Relaxed structures from a DFT study of gaseous ScH(OMe)2; name: hydridodimethoxoscandium

They can include metastable forms and fragments. An ion may have rearranged or come apart. Learned potentials proposed many of the starting structures.

The neutral form of ScH(OMe)2 (2 C, 7 H, 2 O and 1 Sc atoms, singlet), relaxed in ωB97X-D3(BJ):
12
pbc="F F F"
Sc -0.724 -0.925 -0.351
H -1.786 -2.347 -0.889
C 0.302 -0.658 2.721
O -0.191 -0.86 1.429
H 0.811 0.31 2.799
H 1.016 -1.446 2.987
H -0.515 -0.679 3.451
C 0.234 1.356 -2.456
O -0.24 0.334 -1.631
H 0.915 2.019 -1.908
H 0.775 0.939 -3.313
H -0.597 1.958 -2.839

The cation of ScH(OMe)2 (2 C, 7 H, 2 O and 1 Sc atoms, charge +1, doublet), relaxed in ωB97X-D3(BJ):
12
pbc="F F F"
Sc -1.011 -0.788 -0.291
H -1.668 -3.093 -1.243
C 0.333 -0.534 2.598
O -0.364 -0.78 1.383
H 1.026 0.298 2.463
H 0.886 -1.431 2.88
H -0.388 -0.29 3.38
C 0.271 1.372 -2.268
O -0.399 0.361 -1.526
H 0.983 1.89 -1.624
H 0.798 0.912 -3.105
H -0.465 2.083 -2.648

The anion of ScH(OMe)2 (2 C, 7 H, 2 O and 1 Sc atoms, charge -1, doublet), relaxed in ωB97X-D3(BJ):
12
pbc="F F F"
Sc -1.05 0.663 -0.883
H -2.633 -0.096 -1.646
C -0.966 0.623 2.388
O -1.15 0.704 1.026
H -1.736 -0.007 2.865
H 0.014 0.189 2.648
H -1.018 1.615 2.865
C 1.734 -0.751 -1.857
O 0.525 -0.142 -1.612
H 2.371 -0.141 -2.518
H 2.305 -0.926 -0.929
H 1.604 -1.732 -2.346

The neutral form of ScH(OMe) (1 C, 4 H, 1 O and 1 Sc atoms, doublet), relaxed in ωB97X-D3(BJ):
7
pbc="F F F"
Sc -1.061 -0.596 -1.779
H -0.092 -0.247 -3.305
C 0.256 0.183 1.056
O -0.459 -0.211 -0.08
H 0.318 1.275 1.114
H 1.275 -0.22 1.031
H -0.237 -0.183 1.963

The cation of ScH(OMe) (1 C, 4 H, 1 O and 1 Sc atoms, charge +1, singlet), relaxed in ωB97X-D3(BJ):
7
pbc="F F F"
Sc -0.672 -0.382 -2.029
H 0.753 0.222 -2.845
C 0.005 0.044 1.048
O -0.39 -0.189 -0.308
H 0.119 1.117 1.199
H 0.953 -0.462 1.228
H -0.767 -0.351 1.708

The anion of ScH(OMe) (1 C, 4 H, 1 O and 1 Sc atoms, charge -1, singlet), relaxed in ωB97X-D3(BJ):
7
pbc="F F F"
Sc -1.167 -0.695 -1.746
H -0.22 -0.189 -3.315
C 0.294 0.186 1.039
O -0.375 -0.217 -0.097
H 0.498 1.269 1.027
H 1.262 -0.329 1.145
H -0.291 -0.026 1.948
